Relaxed structures: Ba3Ca on amorphous HfO2

The learned potential PET-MAD made the oxide and the electrode by melting and quenching. DFT then relaxed the atoms toward forces of 0.1 eV/Å.

A periodic stack of oxide and electrode (Ba16Ca5Hf42O84), relaxed in r2SCAN:
147
Lattice="10.5 0 0 0 10.5 0 0 0 26.2439" pbc="T T T"
O 0.113 1.905 0.101
O 4.509 9.351 0.103
Hf 0.785 3.838 0.301
Hf 1.153 0.2 0.43
O 0.346 8.873 0.393
O 8.514 0.225 0.465
Hf 7.295 3.503 0.559
O 6.998 8.788 0.561
Hf 4.573 5.563 0.706
O 2.782 7.343 0.728
O 9.07 7.164 0.824
O 6.683 5.425 0.918
O 5.496 1.205 1.251
Hf 3.736 2.632 1.255
Hf 0.745 7.102 1.283
Hf 7.252 7.181 1.781
O 5.158 7.127 1.9
O 2.426 10 1.883
Hf 9.067 1.602 2.043
O 1.88 3.088 1.99
O 9.908 3.573 1.967
Hf 4.017 8.784 2.054
O 0.322 0.562 2.3
O 4.213 4.448 2.3
O 7.309 2.899 2.525
O 0.663 5.682 2.747
O 0.157 8.174 3.042
O 7.822 0.353 3.197
O 4.085 2.142 3.238
Hf 6 1.314 3.262
O 4.943 9.942 3.388
O 7.955 5.803 3.526
O 7.183 8.195 3.505
Hf 0.691 3.664 3.611
Hf 1.196 9.803 3.642
O 2.919 8.147 3.722
O 9.477 2.369 4.121
Hf 4.189 3.98 4.272
Hf 9.964 6.645 4.258
Hf 8.04 3.854 4.535
O 6.06 3.115 4.643
O 2.368 4.759 4.612
O 4.847 5.928 4.742
O 10.088 10.216 4.842
Hf 7.938 9.628 4.874
O 9.953 4.728 4.951
Hf 6.744 6.777 5.063
O 2.515 10.408 5.128
O 6.254 0.505 5.221
Hf 2.913 6.744 5.17
O 1.154 2.437 5.383
Hf 4.489 9.652 5.423
O 0.949 7.019 5.549
O 8.739 7.733 5.466
O 6.24 8.565 5.913
O 7.375 5.183 6.006
Hf 9.736 1.448 6.088
O 3.924 2.917 6.082
O 7.991 2.593 6.259
Hf 5.741 2.077 6.457
O 3.652 8.1 6.459
Hf 2.465 1.461 6.587
O 8.472 10.417 6.738
O 4.403 0.516 6.929
Ba 1.037 4.619 7.231
Ba 0.026 8.689 7.347
O 0.738 0.694 7.372
Ba 7.77 4.332 8.42
Ca 3.802 7.372 8.596
Ba 6.864 9.987 8.714
Ca 4.035 3.461 9.545
Ba 0.715 1.393 10.109
Ba 0.692 6.212 11.424
Ba 6.314 6.539 12.039
Ba 6.672 2.05 12.378
Ba 3.3 9.445 13.714
Ba 9.293 9.456 13.712
Ba 3.058 3.572 13.984
Ca 9.697 3.262 14.815
Ca 6.402 5.004 15.948
Ba 6.666 0.564 16.918
Ca 0.774 0.264 17.066
Ba 9.673 6.863 17.404
Ba 3.572 7.659 17.963
Ba 3.156 3.311 18.249
Ba 9.169 3.025 19.072
O 6.75 1.542 19.242
O 1.284 7.696 19.236
O 0.73 0.191 19.416
O 3.638 1.07 19.614
O 3.043 5.51 19.603
O 10.145 5.431 19.809
O 8.867 7.97 19.772
Hf 0.044 8.944 20.209
O 4.832 3.544 20.322
Hf 1.321 6.082 20.511
O 4.41 7.672 20.544
Hf 5.396 1.624 20.591
O 1.182 2.784 20.553
Hf 4.808 5.491 20.653
Hf 2.01 0.978 20.807
Hf 8.667 6.389 21.097
O 5.997 10.11 21.379
O 6.708 5.566 21.644
O 1.972 9.393 21.609
O 0.178 7.388 21.687
Hf 4.194 9.161 21.768
O 9.662 9.779 21.994
O 3.745 0.736 22.134
O 1.621 4.969 22.224
O 6.343 2.344 22.339
Hf 7.852 3.758 22.318
O 7.465 7.76 22.349
Hf 0.412 3.288 22.424
Hf 7.691 9.651 22.392
O 4.279 5.581 22.609
O 1.319 1.468 22.785
O 9.182 5.305 22.941
O 9.137 2.49 23.285
Hf 0.658 8.893 23.356
Hf 6.081 6.481 23.481
O 4.801 8.347 23.466
O 3.622 3.178 23.798
Hf 2.941 1.237 24.011
Hf 2.675 5.104 23.981
O 2.051 7.179 23.973
O 6.669 4.544 24.057
Hf 5.558 2.845 24.174
O 9.854 7.758 24.328
O 7.55 9.992 24.34
O 1.034 3.798 24.41
O 2.285 9.77 24.526
O 4.908 0.882 24.553
O 10.236 10.347 24.723
Hf 9.127 5.861 24.882
O 7.471 6.957 24.898
O 4.485 6.302 25.026
Hf 9.039 1.604 25.133
Hf 3.455 8.127 25.078
O 7.034 1.986 25.338
O 8.96 3.968 25.659
Hf 8.873 8.877 25.793
Hf 6.181 0.034 25.98
O 2.694 1.511 26.08
O 0.394 5.783 26.055
O 5.197 3.556 26.234
O 2.804 4.509 26.214

A periodic stack of oxide and electrode (Ba16Ca5Hf42O84), relaxed in r2SCAN:
147
Lattice="10.5 0 0 0 10.5 0 0 0 27.0815" pbc="T T T"
Hf 5.878 1.483 0.146
Hf 3.611 8.941 0.108
Hf 8.698 9.312 0.202
Hf 5.865 6.634 0.41
O 10.243 8.012 0.407
O 1.719 5.121 0.57
O 2.216 0.133 0.701
O 4.786 0.014 1.166
O 7.484 0.493 1.168
O 9.75 4.74 1.203
O 4.293 5.248 1.239
O 7.225 8.351 1.224
O 7.173 5.22 1.304
O 2.149 7.846 1.353
O 0.138 2.154 1.532
O 5.74 2.624 1.744
O 4.748 7.929 1.765
O 2.854 2.64 1.858
O 9.79 10.038 1.908
Hf 1.08 3.926 2.011
Hf 8.896 1.248 2.458
Hf 0.443 8.444 2.496
Hf 3.061 0.652 2.582
Hf 6.253 9.475 2.596
Hf 4.454 3.734 2.677
Hf 8.505 5.274 2.73
Hf 3.393 6.705 2.795
O 9.363 7.127 2.961
O 8.316 3.181 3.172
O 1.734 9.872 3.299
O 2.499 4.728 3.363
O 5.085 5.452 3.56
O 7.609 0.159 3.732
O 10.395 4.594 3.665
O 1.547 7.088 3.716
O 4.575 10.191 3.692
O 6.718 8.121 4.161
O 2.187 1.632 4.275
O 9.848 1.389 4.362
O 4.583 2.778 4.548
O 4.092 7.548 4.479
O 10.073 9.157 4.525
O 7.842 5.715 4.68
Hf 9.329 3.203 4.938
Hf 8.815 7.629 4.913
Hf 1.167 5.608 5.037
Hf 5.833 6.345 5.141
Hf 1.091 0.13 5.224
Hf 4.571 9.247 5.535
Hf 8.217 0.157 5.705
Hf 2.628 2.942 5.76
O 0.552 3.613 5.882
O 10.254 6.656 5.978
O 6.045 0.265 6.149
O 7.924 2.299 6.111
Hf 5.791 2.614 6.113
O 2.741 9.784 6.13
O 2.693 5.018 6.159
O 5.856 4.617 6.29
O 8.166 8.783 6.473
O 10.066 0.221 6.706
O 5.345 7.664 6.675
O 4.096 2.58 7.164
Ba 10.442 8.345 8.064
Ba 10.044 2.313 8.332
Ba 4.136 5.257 8.263
Ba 3.187 0.691 8.626
Ba 6.541 8.813 8.673
Ba 8.832 5.801 11.709
Ba 5.817 2.696 11.92
Ba 2.78 8.134 12.153
Ba 1.608 2.833 12.441
Ba 8.833 9.997 12.456
Ca 5.272 0.019 14.976
Ba 5.93 6.639 15.242
Ca 7.966 2.8 15.512
Ba 0.537 6.193 15.505
Ca 3.843 3.338 15.944
Ba 1.003 10.46 15.893
Ca 3.958 0.356 18.557
Ba 0.503 2.966 18.781
Ba 8.023 10.002 18.77
Ba 3.012 6.799 19.283
Ca 5.367 4.082 19.49
O 5.259 6.183 20.176
O 0.725 7.703 20.253
Hf 1.135 9.715 20.283
O 3.215 9.397 20.354
O 4.82 1.125 20.753
O 9.563 3.16 20.934
O 7.853 0.861 21.142
O 3.494 3.9 21.05
O 6.438 8.708 21.062
O 9.704 9.786 21.089
O 1.155 1.138 21.235
O 6.823 3.655 21.163
Hf 3.006 2.017 21.42
O 8.08 6.062 21.538
Hf 6.257 6.662 21.746
Hf 4.707 9.691 21.705
Hf 9.767 1.396 21.857
Hf 6.334 1.924 21.968
O 2.405 6.327 22.121
Hf 0.6 7.149 22.13
Hf 8.546 4.261 22.3
Hf 8.121 9.412 22.356
O 1.44 8.914 22.62
O 3.353 0.56 22.866
Hf 3.384 4.813 22.92
O 10.341 5.294 22.927
O 6.248 10.493 22.984
O 5.317 5.392 23.071
O 9.483 7.998 23.142
O 4.765 2.68 23.19
O 2.099 3.179 23.272
O 4.321 8.67 23.384
O 8.948 0.351 23.507
O 7.357 2.699 23.541
O 9.856 2.735 23.479
O 6.885 7.872 23.476
Hf 2.556 9.552 24.1
O 7.799 5.054 24.25
Hf 0.564 4.143 24.51
Hf 3.346 2.013 24.627
Hf 5.886 3.975 24.595
Hf 8.426 6.993 24.566
Hf 5.982 9.411 24.787
O 2.144 5.514 24.903
O 1.663 0.707 24.96
Hf 8.579 1.744 25.016
O 8.012 8.841 25.44
O 4.177 10.442 25.451
O 6.863 0.616 25.605
O 10.099 5.835 25.59
O 2.164 8.438 25.733
O 9.903 3.16 25.93
O 4.754 2.67 26.009
O 2.043 3 26.015
O 5.344 5.362 25.964
O 7.324 3.092 26.242
O 5.301 8.232 26.262
O 9.648 0.521 26.364
Hf 3.421 4.715 26.372
O 7.681 6.511 26.39
Hf 1.258 6.838 26.614
Hf 8.527 4.705 26.701
Hf 0.945 1.352 26.792
